Relaxed structures from a DFT study of the aqueous cleavage of the Si-Si bond of SiH2(SiH3)-SiH3 (a cluster model of silicon) by HF2⁻; 3 further explicit waters

They can include metastable forms and fragments. Learned potentials proposed many of the starting structures.

The reactants' complex (2 F, 15 H, 3 O and 3 Si atoms, charge -1, singlet), relaxed in B3LYP-D4 in a continuum of water:
23
pbc="F F F"
Si 1.792 0.87 2.012
Si 0.167 1.729 0.553
Si 1.136 2.207 -1.53
F -3.367 -0.611 -0.964
F -2.93 -1.44 1.12
O -0.412 -2.147 1.469
O 0.825 -1.835 -0.952
O -1.15 -0.669 -2.566
H 1.203 0.466 3.316
H 2.826 1.909 2.269
H 2.463 -0.31 1.406
H -0.383 2.988 1.13
H -0.953 0.767 0.4
H 1.818 1.007 -2.079
H 0.123 2.673 -2.513
H 2.153 3.282 -1.363
H -3.157 -1.012 0.055
H -1.365 -1.898 1.355
H -0.424 -3.079 1.733
H 1.601 -1.272 -0.809
H 0.414 -1.942 -0.057
H -0.442 -1.047 -1.998
H -1.941 -0.636 -1.987

The products' complex (2 F, 15 H, 3 O and 3 Si atoms, charge -1, singlet), relaxed in B3LYP-D4 in a continuum of water:
23
pbc="F F F"
Si 0.511 0.483 -1.649
Si -1.579 -0.575 -1.385
Si -1.288 3.136 0.737
F -2.313 0.517 -2.548
F -0.825 -1.766 -0.16
O 1.554 -3.103 -0.54
O 0.16 -0.93 2.2
O 2.739 -1.734 1.646
H 0.358 1.958 -1.812
H 1.182 -0.002 -2.892
H 1.47 0.266 -0.532
H -1.922 -1.764 -2.21
H -2.515 -0.161 -0.308
H -0.285 4.158 0.35
H -2.036 3.608 1.929
H -2.232 2.913 -0.383
H 0.05 0.033 2.223
H 0.672 -2.683 -0.472
H 3.233 -0.971 1.311
H -0.256 -1.207 1.351
H 2.063 -2.673 0.181
H 1.853 -1.371 1.897
H -0.595 1.866 1.066

An intermediate (2 F, 15 H, 3 O and 3 Si atoms, charge -1, singlet), relaxed in B3LYP-D4 in a continuum of water:
23
pbc="F F F"
Si -0.249 -0.825 -3.579
Si 1.147 -0.778 -1.558
Si 0.389 1.361 -0.972
F 0.935 1.126 3.338
F 2.276 -0.844 0.002
O -1.616 -1.023 1.562
O 1.005 -0.98 2.245
O -1.641 1.571 2.496
H -1.732 -0.752 -3.343
H -0.084 -2.089 -4.378
H 0.003 0.261 -4.587
H 2.406 -0.93 -2.343
H 0.471 -1.986 -1.002
H 0.909 1.945 0.297
H -1.099 1.36 -0.874
H 0.734 2.319 -2.063
H -0.734 1.529 2.871
H 1.534 -0.928 1.396
H -1.748 -0.081 1.834
H -1.752 -1.034 0.602
H 1.005 0.181 2.842
H -2.223 1.706 3.259
H 0.061 -1.107 1.955

An intermediate (2 F, 15 H, 3 O and 3 Si atoms, charge -1, singlet), relaxed in B3LYP-D4 in a continuum of water:
23
pbc="F F F"
Si -2.632 -0.542 0.032
Si -1.354 1.315 0.677
Si -0.033 0.406 -2.984
F -2.166 2.636 0.074
F 3.426 -0.458 -0.009
O 2.377 0.438 2.346
O 1.38 -1.449 -0.687
O 0.034 -0.707 1.594
H -1.842 -1.547 -0.717
H -3.786 -0.118 -0.805
H -3.178 -1.198 1.253
H -1.364 1.582 2.134
H -0.008 1.456 0.09
H -0.386 0.09 -4.438
H -1.438 0.808 -2.536
H 0.487 1.823 -3.229
H 2.508 -0.907 -0.347
H 2.84 0.035 3.096
H 2.877 0.149 1.55
H 0.787 -1.302 0.092
H 0.966 -0.904 -1.453
H -0.343 -1.293 2.268
H 0.849 -0.312 2

An intermediate (2 F, 15 H, 3 O and 3 Si atoms, charge -1, singlet), relaxed in B3LYP-D4 in a continuum of water:
23
pbc="F F F"
Si 0.784 0.167 -2.159
Si -1.531 0.562 -2.265
Si 1.129 -2.299 1.431
F -1.882 -0.748 -3.356
F -1.172 2.029 -1.079
O 1.602 1.322 1.983
O -0.9 1.581 1.357
O -1.776 -0.775 1.667
H 1.519 1.266 -2.853
H 1.277 0.144 -0.756
H 1.211 -1.109 -2.802
H -2.433 0.037 -1.207
H -2.068 1.588 -3.193
H 1.658 -2.858 0.116
H 2.268 -1.288 1.642
H 1.707 -3.376 2.346
H -0.994 1.791 0.36
H 2.195 1.789 1.373
H -2.285 -0.997 0.869
H 0.095 1.518 1.575
H 1.811 0.372 1.857
H -0.926 -1.336 1.597
H -1.289 0.622 1.496
